Relaxed crystal structures

Ti3Mo2Ge3 (P63/mcm), relaxed in r2SCAN:
{"group": "P6_3/mcm", "cell": {"a": 7.52, "c": 5.177}, "sites": [["Ti", "6g", 0.2549, 0, 0.25], ["Mo", "4d", "1/3", "2/3", 0], ["Ge", "6g", 0.6145, 0, 0.25]]}

Sc3Mo2Ge3 (P63/mcm), relaxed in r2SCAN:
{"group": "P6_3/mcm", "cell": {"a": 7.792, "c": 5.337}, "sites": [["Sc", "6g", 0.2543, 0, 0.25], ["Mo", "4d", "1/3", "2/3", 0], ["Ge", "6g", 0.6079, 0, 0.25]]}

Hf3Mo2Ge3 (P63/mcm), relaxed in r2SCAN:
{"group": "P6_3/mcm", "cell": {"a": 7.765, "c": 5.289}, "sites": [["Hf", "6g", 0.253, 0, 0.25], ["Mo", "4d", "1/3", "2/3", 0], ["Ge", "6g", 0.6069, 0, 0.25]]}
